Relaxed crystal structures

BiB3O6 (P21/c), relaxed in r2SCAN:
{"group": "P2_1/n", "cell": {"a": 4.855, "b": 11.83, "c": 6.812, "beta": 79.57}, "sites": [["Bi", "4e", 0.4462, 0.1315, 0.3214], ["B", "4e", 0.3464, 0.187, 0.836], ["B", "4e", 0.8366, 0.0976, 0.8151], ["B", "4e", 1.002, 0.1128, 0.1523], ["O", "4e", 1.0718, 0.1841, 0.7507], ["O", "4e", 0.5765, 0.1183, 0.7382], ["O", "4e", 0.7799, 0.1046, 0.0409], ["O", "4e", 0.263, 0.1549, 0.0452], ["O", "4e", 0.9479, 0.9902, 0.7422], ["O", "4e", 0.4174, 0.3088, 0.8278]]}

BiB3O6 (P21/c), no spin, relaxed in r2SCAN:
{"group": "P2_1/c", "cell": {"a": 4.676, "b": 11.122, "c": 8.365, "beta": 84.79}, "sites": [["Bi", "4e", 0.2809, 0.1753, 0.5943], ["B", "4e", 0.2003, 0.1001, 0.9125], ["B", "4e", 0.7358, 0.2223, 0.8754], ["B", "4e", 0.8269, 0.128, 0.1508], ["O", "4e", 0.9529, 0.1344, 0.8187], ["O", "4e", 0.4327, 0.1877, 0.834], ["O", "4e", 0.7035, 0.2303, 0.053], ["O", "4e", 0.1436, 0.1392, 0.0836], ["O", "4e", 0.288, 0.9833, 0.8852], ["O", "4e", 0.7947, 0.3414, 0.817]]}

BiB3O6 (P21/c), relaxed in r2SCAN:
{"group": "P2_1/c", "cell": {"a": 4.263, "b": 11.713, "c": 7.278, "beta": 91.02}, "sites": [["Bi", "4e", 0.8391, 0.1149, 0.6305], ["B", "4e", 0.8001, 0.0926, 0.1313], ["B", "4e", 0.3105, 0.1253, 0.9348], ["B", "4e", 0.319, 0.1615, 0.2941], ["O", "4e", 0.1481, 0.1267, 0.1172], ["O", "4e", 0.6441, 0.1162, 0.9589], ["O", "4e", 0.6559, 0.1581, 0.2742], ["O", "4e", 0.1929, 0.0296, 0.8215], ["O", "4e", 0.2117, 0.2223, 0.8246], ["O", "4e", 0.2287, 0.0795, 0.4388]]}

BiB3O6 (Pna21), relaxed in r2SCAN:
{"group": "Pna2_1", "cell": {"a": 7.291, "b": 11.655, "c": 4.239}, "sites": [["Bi", "4a", 0.632, 0.1125, 0.82], ["B", "4a", 0.1305, 0.0953, 0.7601], ["B", "4a", 0.9337, 0.1249, 0.2868], ["B", "4a", 0.2945, 0.1634, 0.2899], ["O", "4a", 0.119, 0.1198, 0.1184], ["O", "4a", 0.9565, 0.1249, 0.6221], ["O", "4a", 0.2695, 0.1662, 0.6271], ["O", "4a", 0.8203, 0.026, 0.1945], ["O", "4a", 0.8258, 0.2213, 0.1724], ["O", "4a", 0.4405, 0.0809, 0.2195]]}

BiBeSiBO6 (Pca21), relaxed in r2SCAN:
{"group": "Pca2_1", "cell": {"a": 20.273, "b": 4.627, "c": 4.468}, "sites": [["Bi", "4a", 0.1225, 0.7093, 0.42], ["B", "4a", 0.0669, 0.1936, 0.8487], ["Be", "4a", 0.9969, 0.684, 0.8334], ["Si", "4a", 0.2071, 0.166, 0.8154], ["O", "4a", 0.1368, 0.3135, 0.7148], ["O", "4a", 0.0608, 0.8883, 0.7625], ["O", "4a", 0.0695, 0.2234, 0.1645], ["O", "4a", 0.9811, 0.6304, 0.1906], ["O", "4a", 0.2229, 0.2639, 0.1583], ["O", "4a", 0.1977, 0.8294, 0.7462]]}

BiB3O6 (Pca21), no spin, relaxed in r2SCAN:
{"group": "Pca2_1", "cell": {"a": 18.435, "b": 4.491, "c": 4.298}, "sites": [["Bi", "4a", 0.1628, 0.8234, 0.42], ["B", "4a", 0.0718, 0.1734, 0.8721], ["B", "4a", 0.9968, 0.6719, 0.8434], ["B", "4a", 0.2123, 0.3436, 0.8882], ["O", "4a", 0.1462, 0.2202, 0.7498], ["O", "4a", 0.0574, 0.8657, 0.796], ["O", "4a", 0.0696, 0.2407, 0.1981], ["O", "4a", 0.982, 0.6252, 0.1978], ["O", "4a", 0.2243, 0.2316, 0.205], ["O", "4a", 0.2107, 0.666, 0.879]]}

BiB3O6 (P21), no spin, relaxed in r2SCAN:
{"group": "P2_1", "cell": {"a": 9.419, "b": 4.265, "c": 4.532, "beta": 102.74}, "sites": [["Bi", "2a", 0.3227, 0.42, 0.9664], ["B", "2a", 0.1453, 0.8875, 0.239], ["B", "2a", 0.9943, 0.8596, 0.6691], ["B", "2a", 0.4249, 0.9039, 0.5441], ["O", "2a", 0.2951, 0.7696, 0.3488], ["O", "2a", 0.1154, 0.8117, 0.919], ["O", "2a", 0.1387, 0.2141, 0.3059], ["O", "2a", 0.9628, 0.2128, 0.6072], ["O", "2a", 0.4406, 0.2418, 0.4914], ["O", "2a", 0.4222, 0.8731, 0.8643]]}

BiB3O6 (P21), relaxed in r2SCAN:
{"group": "P2_1", "cell": {"a": 9.419, "b": 4.266, "c": 4.532, "beta": 102.74}, "sites": [["Bi", "2a", 0.3227, 0.42, 0.9665], ["B", "2a", 0.1453, 0.8874, 0.239], ["B", "2a", 0.9943, 0.8595, 0.6691], ["B", "2a", 0.4249, 0.9039, 0.5441], ["O", "2a", 0.2951, 0.7696, 0.3488], ["O", "2a", 0.1155, 0.8116, 0.919], ["O", "2a", 0.1387, 0.2141, 0.3059], ["O", "2a", 0.9628, 0.2128, 0.6072], ["O", "2a", 0.4406, 0.2417, 0.4914], ["O", "2a", 0.4222, 0.8731, 0.8643]]}

BiSiBO5 (P31), relaxed in r2SCAN:
{"group": "P3_1", "cell": {"a": 6.799, "c": 6.666}, "sites": [["Bi", "3a", 0.5861, -0.003, 0], ["Si", "3a", 0.583, 0.0035, 0.5012], ["B", "3a", 0.1153, 0.0134, 0.9745], ["O", "3a", 0.3509, 0.1887, 0.0313], ["O", "3a", 0.1971, 0.3313, 0.3169], ["O", "3a", 0.6181, 0.4807, 0.3289], ["O", "3a", 0.4539, 0.5977, -0.004], ["O", "3a", 0.0655, 0.0564, 0.7738]]}
